Relaxed structures from a DFT study of the etch step SF6(g) → 3 F (each on 1 Ti) + SF3 (on 1 Si) (SF6 breaking its S-F bond) on bare C54-TiSi2(001)

They can include metastable forms and reference structures, such as a clean host or a free molecule. Learned potentials proposed many of the starting structures, and made any amorphous part.

A slab (F6SSi64Ti32), relaxed in r2SCAN+rVV10 with the first 48 atoms held:
103
Lattice="12.5473 0 0 -1.763 12.492 0 0 0 25" pbc="T T F"
Si 4.962 0.254 6
Ti 2.242 0.781 6
Si 12.07 1.307 6
Si 9.447 1.816 6
Ti 6.727 2.342 6
Si 4.008 2.869 6
Si 1.384 3.377 6
Ti 11.212 3.904 6
Si 8.493 4.43 6
Si 5.869 4.939 6
Ti 3.15 5.465 6
Si 0.43 5.992 6
Si 10.354 6.5 6
Ti 7.634 7.027 6
Si 4.915 7.553 6
Si 2.292 8.062 6
Ti -0.428 8.588 6
Si 9.4 9.115 6
Si 6.776 9.623 6
Ti 4.057 10.15 6
Si 1.338 10.676 6
Si -1.286 11.184 6
Ti 8.542 11.711 6
Si 5.822 12.238 6
Ti 0 0 8.127
Si 9.828 0.527 8.127
Si 7.204 1.035 8.127
Ti 4.485 1.562 8.127
Si 1.765 2.088 8.127
Si 11.689 2.596 8.127
Ti 8.97 3.123 8.127
Si 6.25 3.65 8.127
Si 3.627 4.158 8.127
Ti 0.907 4.684 8.127
Si 10.735 5.211 8.127
Si 8.112 5.719 8.127
Ti 5.392 6.246 8.127
Si 2.673 6.773 8.127
Si 0.049 7.281 8.127
Ti 9.877 7.808 8.127
Si 7.158 8.334 8.127
Si 4.534 8.842 8.127
Ti 1.815 9.369 8.127
Si -0.905 9.896 8.127
Si 9.019 10.404 8.127
Ti 6.299 10.931 8.127
Si 3.58 11.457 8.127
Si 0.956 11.965 8.127
Ti 11.661 6.241 10.238
Ti 3.619 7.8 10.238
Si 5.377 9.877 10.242
Si 7.221 11.962 10.249
Ti 6.279 0.003 10.335
Si 3.564 0.505 10.274
Si 0.92 1.037 10.337
Ti 10.746 1.567 10.294
Si 8.031 2.117 10.259
Si 5.389 2.615 10.252
Ti 2.702 3.128 10.305
Si -0.033 3.667 10.309
Si 9.906 4.165 10.252
Ti 7.163 4.692 10.285
Si 4.443 5.244 10.275
Si 1.828 5.738 10.254
Si 8.953 6.748 10.25
Si 6.339 7.269 10.264
Si 0.885 8.326 10.251
Si 10.818 8.819 10.31
Ti 8.087 9.36 10.322
Si 2.737 10.369 10.31
Si 9.869 11.444 10.29
Ti 0.02 10.942 10.382
Si 10.225 2.975 12.344
Si 2.192 4.58 12.338
Si 8.602 7.883 12.34
Si 0.581 9.46 12.343
Si 5.039 11.015 12.336
Si 11.288 0.169 12.37
Ti 8.5 0.798 12.356
Si 5.778 1.512 12.367
Si 3.184 1.668 12.355
Si 7.671 3.317 12.386
Ti 4.907 3.938 12.38
Si -0.43 5.002 12.404
Ti 9.428 5.453 12.407
Si 6.643 6.047 12.393
Si 4.074 6.539 12.409
Ti 1.363 7.028 12.419
Si 11.223 7.49 12.404
Ti 5.873 8.581 12.385
Si 3.188 9.024 12.415
Si 7.576 10.84 12.358
Ti 0.424 2.398 12.621
Ti 10.303 10.095 12.573
Ti 2.345 11.683 12.564
Si -0.467 12.355 12.624
F 0.421 2.53 14.409
F 10.409 9.993 14.377
F 2.366 11.536 14.369
S -0.265 11.851 15.126
F 2.321 0.684 15.33
F -1.724 12.385 15.36
F -0.176 11.659 16.834

A slab (F6SSi64Ti32), relaxed in r2SCAN+rVV10 with the first 48 atoms held:
103
Lattice="12.5473 0 0 -1.763 12.492 0 0 0 25" pbc="T T F"
Si 4.962 0.254 6
Ti 2.242 0.781 6
Si 12.07 1.307 6
Si 9.447 1.816 6
Ti 6.727 2.342 6
Si 4.008 2.869 6
Si 1.384 3.377 6
Ti 11.212 3.904 6
Si 8.493 4.43 6
Si 5.869 4.939 6
Ti 3.15 5.465 6
Si 0.43 5.992 6
Si 10.354 6.5 6
Ti 7.634 7.027 6
Si 4.915 7.553 6
Si 2.292 8.062 6
Ti -0.428 8.588 6
Si 9.4 9.115 6
Si 6.776 9.623 6
Ti 4.057 10.15 6
Si 1.338 10.676 6
Si -1.286 11.184 6
Ti 8.542 11.711 6
Si 5.822 12.238 6
Ti 0 0 8.127
Si 9.828 0.527 8.127
Si 7.204 1.035 8.127
Ti 4.485 1.562 8.127
Si 1.765 2.088 8.127
Si 11.689 2.596 8.127
Ti 8.97 3.123 8.127
Si 6.25 3.65 8.127
Si 3.627 4.158 8.127
Ti 0.907 4.684 8.127
Si 10.735 5.211 8.127
Si 8.112 5.719 8.127
Ti 5.392 6.246 8.127
Si 2.673 6.773 8.127
Si 0.049 7.281 8.127
Ti 9.877 7.808 8.127
Si 7.158 8.334 8.127
Si 4.534 8.842 8.127
Ti 1.815 9.369 8.127
Si -0.905 9.896 8.127
Si 9.019 10.404 8.127
Ti 6.299 10.931 8.127
Si 3.58 11.457 8.127
Si 0.956 11.965 8.127
Si -0.013 3.652 10.249
Si 1.833 5.739 10.242
Ti 3.588 7.814 10.237
Si 10.801 8.867 10.25
Ti 8.094 9.374 10.24
Si 3.582 0.508 10.253
Si 0.938 1.004 10.258
Ti 10.771 1.555 10.293
Si 8.05 2.086 10.335
Si 5.404 2.621 10.272
Ti 2.69 3.12 10.336
Si 9.886 4.171 10.291
Si 4.469 5.248 10.312
Ti -0.88 6.254 10.322
Si 8.937 6.795 10.309
Si 6.322 7.288 10.251
Si 0.868 8.346 10.266
Si 5.379 9.875 10.253
Si 2.765 10.369 10.275
Ti 0.045 10.923 10.284
Si 9.847 11.451 10.252
Si 7.239 11.948 10.309
Ti 4.504 12.488 10.306
Ti 7.187 4.673 10.381
Si 11.293 0.15 12.345
Si 2.165 4.598 12.337
Si 6.625 6.155 12.342
Si 11.153 7.732 12.339
Si 5.01 11.032 12.337
Si 5.783 1.46 12.353
Si 3.192 1.61 12.369
Ti 0.471 2.325 12.354
Si 10.228 2.953 12.37
Si -0.372 4.772 12.358
Si 4.017 6.604 12.422
Ti 1.336 7.033 12.387
Si 8.533 8.119 12.401
Ti 5.849 8.588 12.419
Si 3.135 9.076 12.41
Si 0.568 9.569 12.395
Ti 10.324 10.161 12.406
Si 7.634 10.619 12.403
Ti 2.299 11.677 12.379
Si -0.464 12.294 12.385
Ti 8.539 0.725 12.619
Si 7.674 3.26 12.622
Ti 4.865 3.935 12.565
Ti 9.45 5.518 12.571
F 8.546 0.591 14.407
F 4.837 4.078 14.371
F 9.343 5.619 14.376
S 7.469 3.76 15.128
F 6.645 2.434 15.325
F 8.927 3.224 15.362
F 7.375 3.944 16.836
